Relaxed crystal structures

TbMn2Si2 (I4/mmm), relaxed in r2SCAN:
{"group": "I4/mmm", "cell": {"a": 3.967, "c": 10.567}, "sites": [["Tb", "2a", 0, 0, 0], ["Mn", "4d", 0, 0.5, 0.25], ["Si", "4e", 0, 0, 0.3862]]}
